Relaxed structures: R-3m SrSn2As2(0001) on P-31c Ti6O(0001)

4 cells of SrSn2As2(0001) on 3 of Ti6O(0001), with [11-20] along [1-100]; the film is strained by +4.4% and +4.4% in the plane and −4.4% along its normal. The learned potential PET-MAD placed the film on the substrate, for up to three pairs of terminations. DFT then relaxed up to 6 Å on each side of the interface, with the rest of the substrate held and the rest of the film rigid, and the same atoms of each slab alone.

The interface (16 As, 9 O, 16 Sn, 8 Sr and 54 Ti atoms), relaxed in r2SCAN+rVV10:
103
Lattice="0 8.8286 0 -7.6458 -4.4143 0 0 0 43.2" pbc="T T F"
O -5.102 -2.946 6.961
O -2.553 1.468 6.961
O -0.004 5.883 6.961
Ti -6.744 -2.95 7.966
Ti -4.281 -1.523 7.97
Ti -6.824 0.051 7.968
Ti -1.726 0.051 7.968
Ti -4.196 1.464 7.966
Ti -6.83 2.892 7.97
Ti -1.732 2.892 7.97
Ti -4.275 4.465 7.968
Ti -1.647 5.879 7.966
Ti -5.967 -1.474 10.193
Ti -3.391 -0.018 10.195
Ti -5.942 1.482 10.196
Ti -0.845 1.482 10.196
Ti -3.418 2.94 10.193
Ti -5.939 4.396 10.195
Ti -0.842 4.396 10.195
Ti -3.393 5.896 10.196
Ti -0.869 7.355 10.193
O -2.55 -1.471 11.409
O -5.098 2.943 11.409
O -0.001 2.943 11.409
Ti -6.811 -2.93 12.645
Ti -4.229 -1.465 12.645
Ti -6.8 -0.019 12.645
Ti -1.703 -0.019 12.645
Ti -4.262 1.484 12.645
Ti -6.778 2.949 12.645
Ti -1.681 2.949 12.645
Ti -4.251 4.395 12.645
Ti -1.714 5.899 12.645
Ti -5.919 -1.467 14.894
Ti -3.411 0.034 14.874
Ti -5.975 1.493 14.892
Ti -0.869 1.457 14.88
Ti -3.374 2.949 14.89
Ti -5.944 4.449 14.896
Ti -0.827 4.422 14.901
Ti -3.411 5.89 14.892
Ti -0.855 7.332 14.9
O -5.093 -2.906 16.12
O -7.637 1.483 16.142
O -2.561 1.465 16.108
Ti -1.75 -0.001 17.345
Ti -4.268 1.498 17.31
Ti -6.774 -2.912 17.35
Ti -4.187 -1.512 17.397
Ti -6.744 0.056 17.394
Ti -1.673 2.867 17.352
Ti -6.823 2.991 17.381
Ti -4.289 4.481 17.356
Ti -1.66 5.763 17.379
Ti -3.449 3.037 19.445
Ti -3.47 0.179 19.542
Ti -0.944 7.297 19.539
Ti -5.89 -1.544 19.582
Ti -0.737 1.337 19.571
Ti -6.042 1.602 19.602
Ti -0.812 4.203 19.604
Ti -5.874 4.45 19.671
Ti -3.273 5.897 19.674
As -2.271 2.138 21.426
As -5.472 0.106 21.594
As -7.475 3.843 21.645
As -4.563 5.67 21.867
Sn -2.748 -0.813 22.022
Sn -0.892 5.571 22.007
Sn -7.217 -2.093 22.107
Sn -4.855 2.86 22.059
Sr -2.465 2.014 24.504
Sr -6.348 4.371 24.542
Sr -6.338 -0.039 24.58
Sr -2.553 6.412 24.782
As -5.075 -2.364 26.464
As -1.252 -0.157 26.464
As -5.075 2.051 26.464
As -1.252 4.258 26.464
Sn -7.625 -2.369 27.744
Sn -3.802 -0.162 27.744
Sn -7.625 2.045 27.744
Sn -3.802 4.253 27.744
Sn -6.349 -0.156 29.881
Sn -2.526 2.051 29.881
Sn -6.349 4.258 29.881
Sn -2.526 6.465 29.881
As -5.073 -2.365 31.167
As -1.251 -0.158 31.167
As -5.073 2.049 31.167
As -1.251 4.256 31.167
Sr -7.62 -2.362 33.066
Sr -3.797 -0.155 33.066
Sr -7.62 2.052 33.066
Sr -3.797 4.259 33.066
As -6.35 -0.157 34.944
As -2.527 2.05 34.944
As -6.35 4.257 34.944
As -2.527 6.465 34.944
Sn -5.074 -2.368 36.267
Sn -1.251 -0.161 36.267
Sn -5.074 2.047 36.267
Sn -1.251 4.254 36.267

The strained slab of R-3m SrSn2As2(0001) alone (16 As, 16 Sn and 8 Sr atoms), relaxed in r2SCAN+rVV10:
40
Lattice="0 8.8286 0 -7.6458 -4.4143 0 0 0 28" pbc="T T F"
Sn -4.995 -2.301 6.482
Sn -1.172 -0.094 6.482
Sn -4.995 2.114 6.482
Sn -1.172 4.321 6.482
As -7.543 -2.301 7.844
As -3.72 -0.094 7.844
As -7.543 2.114 7.844
As -3.72 4.321 7.844
Sr -6.267 -0.091 9.757
Sr -2.444 2.116 9.757
Sr -6.267 4.323 9.757
Sr -2.444 6.53 9.757
As -4.996 -2.304 11.65
As -1.173 -0.097 11.65
As -4.996 2.11 11.65
As -1.173 4.318 11.65
Sn -7.545 -2.309 12.93
Sn -3.722 -0.102 12.93
Sn -7.545 2.105 12.93
Sn -3.722 4.312 12.93
Sn -6.269 -0.096 15.066
Sn -2.446 2.111 15.066
Sn -6.269 4.318 15.066
Sn -2.446 6.525 15.066
As -4.994 -2.305 16.352
As -1.171 -0.098 16.352
As -4.994 2.109 16.352
As -1.171 4.316 16.352
Sr -7.541 -2.303 18.251
Sr -3.718 -0.095 18.251
Sr -7.541 2.112 18.251
Sr -3.718 4.319 18.251
As -6.271 -0.097 20.13
As -2.448 2.11 20.13
As -6.271 4.317 20.13
As -2.448 6.524 20.13
Sn -4.995 -2.308 21.453
Sn -1.172 -0.101 21.453
Sn -4.995 2.106 21.453
Sn -1.172 4.314 21.453
